Relaxed surfaces of AgCdAlTe3 (C2221)

Miller indices refer to the conventional cell with roughly a = 6.3 Å, b = 18.8 Å, c = 6.3 Å. A slab's termination, or an adsorbate's site, needn't be the most stable one. Unless it was free, the lattice is the bulk crystal's, which may come from another functional.

A (130) slab (6 Ag, 6 Al, 6 Cd and 18 Te atoms), relaxed in r2SCAN+rVV10:
36
Lattice="6.3384 0 0 0 13.4028 0 0 0 25.7653" pbc="T T F"
Te 3.334 6.152 6.877
Te 2.996 10.764 6.965
Te 3.251 1.525 7.368
Ag 2.056 4.001 7.899
Cd 2.002 8.309 7.861
Al 1.974 12.801 8.073
Ag 4.452 10.503 9.305
Cd 4.496 6.104 9.379
Al 4.759 1.598 9.51
Te 6.167 3.784 9.484
Te 6.192 12.758 9.537
Te 6.275 8.363 9.704
Te 3.237 1.48 11.656
Cd 1.541 3.737 11.707
Te 3 6.14 11.802
Te 3.08 10.351 11.765
Ag 1.54 12.67 11.765
Al 1.446 8.269 11.854
Al 4.615 10.338 13.911
Ag 4.709 5.938 14
Te 6.249 8.256 14
Te 6.169 12.468 13.963
Cd 4.71 1.467 14.058
Te 0.068 3.724 14.11
Te 3.106 10.244 16.061
Te 3.023 5.85 16.229
Te 2.997 1.42 16.281
Al 1.589 3.607 16.255
Cd 1.327 12.504 16.386
Ag 1.283 8.105 16.46
Al 5.143 5.807 17.692
Ag 5.225 1.203 17.866
Cd 5.172 10.298 17.904
Te 0.081 3.68 18.398
Te 6.165 7.844 18.801
Te 0.164 12.455 18.888

A (130) slab (10 Ag, 10 Al, 10 Cd and 30 Te atoms), relaxed in r2SCAN+rVV10 with the first 24 atoms held:
60
Lattice="6.3384 0 0 0 13.4028 0 0 0 34.6412" pbc="T T F"
Ag 1.585 8.027 13.95
Te 3.299 10.214 13.87
Cd 1.585 12.432 13.885
Te 3.039 1.447 14.045
Al 1.585 3.63 14.023
Te 3.169 5.735 14.05
Te 0 3.569 16.128
Te 6.209 7.857 16.132
Ag 4.754 1.277 16.227
Al 4.754 5.674 16.154
Cd 4.754 10.275 16.293
Te 0.13 12.492 16.308
Te 3.299 5.563 18.334
Cd 1.585 7.78 18.349
Ag 1.585 3.375 18.414
Te 3.169 1.083 18.514
Te 3.039 10.198 18.509
Al 1.585 12.381 18.487
Al 4.754 1.022 20.618
Te 6.209 3.205 20.596
Te 0 12.32 20.591
Ag 4.754 10.028 20.691
Cd 4.754 5.623 20.756
Te 0.13 7.84 20.771
Te 0.024 12.929 6.75
Te 6.278 3.743 7.127
Te 0.384 8.322 7.216
Al 5.233 1.483 7.832
Ag 5.426 10.654 7.95
Cd 5.212 6.186 8.066
Ag 1.212 12.55 9.209
Te 3.204 1.336 9.419
Cd 1.669 3.694 9.359
Al 1.598 8.343 9.494
Te 3.164 10.47 9.55
Te 3.029 6.122 9.736
Te 0.026 8.282 11.639
Al 4.725 10.356 11.672
Te 6.215 12.523 11.66
Cd 4.72 1.523 11.818
Te 0.165 3.702 11.805
Ag 4.871 5.936 11.839
Te 3.334 0.95 22.836
Cd 1.551 3.128 22.823
Ag 1.702 12.118 22.802
Te 3.046 5.532 22.981
Al 1.556 7.698 22.969
Te 3.196 9.773 23.002
Te 6.198 11.933 24.905
Te 6.333 7.585 25.092
Al 4.767 9.712 25.148
Te 0.035 3.316 25.222
Cd 4.838 0.958 25.282
Ag 4.381 5.505 25.432
Cd 2.043 11.869 26.575
Ag 2.257 7.401 26.691
Al 2.064 3.169 26.809
Te 3.553 9.732 27.425
Te 3.109 0.909 27.515
Te 3.193 5.126 27.891
